Relaxed surfaces of Ni5O8 (R-3m)

Miller indices refer to the conventional cell with roughly a = 5.7 Å, c = 14.6 Å. A slab's termination, or an adsorbate's site, needn't be the most stable one. Unless it was free, the lattice is the bulk crystal's, which may come from another functional.

A (01-12) slab (15 Ni and 24 O atoms), relaxed in r2SCAN+rVV10+U with the first 13 atoms held:
39
Lattice="5.635 0 0 0 5.7825 0 0 0 24.3616" pbc="T T F"
O 2.817 0.017 11.024
O 2.817 3.338 11.168
Ni 1.409 4.555 11.161
Ni 4.226 4.555 11.161
O 0 5.773 11.155
O 0 3.311 11.298
O 1.302 4.504 13.019
O 4.333 4.504 13.019
Ni 0 0.291 13.178
Ni 0 3.182 13.178
Ni 2.817 3.182 13.178
O 1.302 1.861 13.337
O 4.333 1.861 13.337
O 0 2.655 6.864
O 2.817 2.711 7.126
Ni 1.403 1.524 7.2
Ni 4.232 1.524 7.2
O 2.817 0.295 7.332
O 0 0.289 7.391
Ni 2.817 3.045 9.135
Ni 0 0.209 9.224
Ni 2.817 0.164 9.184
O 1.518 1.464 9.163
O 4.117 1.464 9.163
O 1.489 4.635 9.303
O 4.146 4.635 9.303
O 0 3.058 15.065
O 0 0.562 15.198
O 2.817 0.584 15.183
Ni 1.412 1.796 15.198
Ni 4.223 1.796 15.198
O 2.817 3.015 15.187
Ni 0 5.742 17.048
O 1.525 1.724 17.057
O 4.11 1.724 17.057
Ni 2.817 0.349 17.171
Ni 2.817 3.317 17.164
O 1.597 4.802 17.453
O 4.038 4.802 17.453

A (0001) slab (30 Ni and 48 O atoms), relaxed in r2SCAN+rVV10+U:
78
Lattice="5.635 0 0 0 9.7601 0 0 0 28.3213" pbc="T T F"
Ni 0 0.001 7.183
O 1.323 0.758 8.326
O 4.312 0.758 8.326
O 0 8.235 8.342
O 0 3.243 8.421
O 2.817 3.331 8.413
O 1.482 5.643 8.429
O 4.153 5.643 8.429
O 2.817 8.131 8.412
Ni 0 1.642 9.375
Ni 2.817 1.648 9.401
Ni 1.421 4.067 9.361
Ni 4.214 4.067 9.361
Ni 0 6.47 9.433
Ni 2.817 6.477 9.359
Ni 1.42 8.934 9.373
Ni 4.215 8.934 9.373
O 2.817 4.876 10.315
O 0 9.751 10.312
O 1.287 2.472 10.383
O 4.348 2.472 10.383
O 0 4.734 10.403
O 1.51 7.404 10.384
O 4.125 7.404 10.384
O 2.817 9.635 10.359
Ni 0 3.255 11.767
Ni 2.817 8.123 11.773
O 2.817 1.627 13.209
O 0 1.75 13.16
O 1.303 4.004 13.159
O 4.332 4.004 13.159
O 0 6.506 13.208
O 2.817 6.628 13.156
O 1.516 8.886 13.156
O 4.119 8.886 13.156
Ni 0 0 14.161
Ni 2.817 0 14.161
Ni 1.408 2.44 14.162
Ni 4.227 2.44 14.162
Ni 0 4.88 14.161
Ni 2.817 4.88 14.161
Ni 1.408 7.32 14.16
Ni 4.227 7.32 14.16
O 0 3.254 15.114
O 2.817 8.133 15.112
O 1.516 0.874 15.165
O 4.119 0.874 15.165
O 2.817 3.132 15.165
O 1.303 5.756 15.162
O 4.332 5.756 15.162
O 0 8.01 15.161
Ni 2.817 1.637 16.548
Ni 0 6.505 16.554
O 1.51 2.356 17.938
O 4.125 2.356 17.938
O 0 5.026 17.919
O 1.287 7.288 17.938
O 4.348 7.288 17.938
O 0 0.009 18.009
O 2.817 0.125 17.962
O 2.817 4.884 18.006
Ni 1.42 0.826 18.948
Ni 4.215 0.826 18.948
Ni 0 3.29 18.889
Ni 0 8.118 18.946
Ni 2.817 8.112 18.92
Ni 2.817 3.283 18.962
Ni 1.421 5.693 18.961
Ni 4.214 5.693 18.961
O 2.817 1.629 19.909
O 1.482 4.117 19.892
O 4.153 4.117 19.892
O 2.817 6.429 19.908
O 0 6.517 19.901
O 0 1.525 19.98
O 1.323 9.003 19.995
O 4.312 9.003 19.995
Ni 0 -0.001 21.138

A (0001) slab (50 Ni and 80 O atoms), relaxed in r2SCAN+rVV10+U with the first 44 atoms held:
130
Lattice="5.635 0 0 0 9.7601 0 0 0 37.8822" pbc="T T F"
O 0 3.253 15.113
O 2.817 8.133 15.113
O 1.515 0.875 15.164
O 4.12 0.875 15.164
O 2.817 3.131 15.164
O 1.302 5.755 15.164
O 4.333 5.755 15.164
O 0 8.011 15.164
Ni 2.817 1.627 16.551
Ni 0 6.507 16.551
O 2.817 0.123 17.938
O 1.515 2.379 17.938
O 4.12 2.379 17.938
O 0 5.003 17.938
O 1.302 7.259 17.938
O 4.333 7.259 17.938
O 0 0 17.989
O 2.817 4.88 17.989
Ni 1.409 0.813 18.941
Ni 4.226 0.813 18.941
Ni 0 3.253 18.941
Ni 2.817 3.253 18.941
Ni 1.409 5.693 18.941
Ni 4.226 5.693 18.941
Ni 0 8.133 18.941
Ni 2.817 8.133 18.941
O 0 1.504 19.944
O 2.817 1.627 19.893
O 1.515 4.128 19.944
O 4.12 4.128 19.944
O 2.817 6.384 19.944
O 0 6.507 19.893
O 1.302 9.008 19.944
O 4.333 9.008 19.944
Ni 0 0 21.331
Ni 2.817 4.88 21.331
O 1.302 0.752 22.719
O 4.333 0.752 22.719
O 2.817 3.376 22.719
O 1.515 5.632 22.719
O 4.12 5.632 22.719
O 0 8.256 22.719
O 0 3.253 22.77
O 2.817 8.133 22.77
Ni 0 0.005 7.181
O 1.323 0.761 8.324
O 4.312 0.761 8.324
O 0 8.24 8.34
O 0 3.246 8.418
O 2.817 3.335 8.41
O 1.484 5.647 8.426
O 4.151 5.647 8.426
O 2.817 8.135 8.41
Ni 0 1.645 9.373
Ni 2.817 1.652 9.399
Ni 1.42 4.071 9.358
Ni 4.214 4.071 9.358
Ni 0 6.474 9.43
Ni 2.817 6.481 9.357
Ni 1.42 8.938 9.372
Ni 4.215 8.938 9.372
O 2.817 4.88 10.313
O 0 9.755 10.31
O 1.287 2.477 10.381
O 4.348 2.477 10.381
O 0 4.738 10.4
O 1.509 7.408 10.382
O 4.126 7.408 10.382
O 2.817 9.638 10.359
Ni 0 3.257 11.765
Ni 2.817 8.125 11.772
O 2.817 1.626 13.208
O 0 1.75 13.158
O 1.303 4.005 13.158
O 4.332 4.005 13.158
O 0 6.507 13.209
O 2.817 6.629 13.157
O 1.516 8.885 13.156
O 4.119 8.885 13.156
Ni 0 0.001 14.16
Ni 2.817 0 14.161
Ni 1.408 2.44 14.161
Ni 4.226 2.44 14.161
Ni 0 4.88 14.16
Ni 2.817 4.879 14.161
Ni 1.409 7.32 14.161
Ni 4.226 7.32 14.161
Ni 0 1.627 23.722
Ni 2.817 1.627 23.721
Ni 1.408 4.066 23.722
Ni 4.226 4.066 23.722
Ni 0 6.506 23.722
Ni 2.817 6.507 23.722
Ni 1.409 8.947 23.721
Ni 4.226 8.947 23.721
O 0 0 24.673
O 1.303 2.502 24.724
O 4.332 2.502 24.724
O 0 4.756 24.724
O 2.817 4.88 24.674
O 1.516 7.382 24.726
O 4.119 7.382 24.726
O 2.817 9.638 24.725
Ni 0 3.249 26.117
Ni 2.817 8.142 26.11
O 0 1.769 27.482
O 1.287 4.03 27.502
O 4.348 4.03 27.502
O 2.817 6.629 27.524
O 1.509 8.859 27.5
O 4.126 8.859 27.5
O 2.817 1.627 27.57
O 0 6.512 27.572
Ni 0 0.033 28.453
Ni 2.817 0.025 28.525
Ni 1.42 2.435 28.524
Ni 4.214 2.435 28.524
Ni 0 4.861 28.51
Ni 2.817 4.855 28.484
Ni 1.42 7.329 28.511
Ni 4.215 7.329 28.511
O 1.484 0.859 29.456
O 4.151 0.859 29.456
O 2.817 3.171 29.472
O 0 3.261 29.464
O 0 8.027 29.543
O 2.817 8.132 29.472
O 1.323 5.746 29.559
O 4.312 5.746 29.559
Ni 0 6.502 30.701
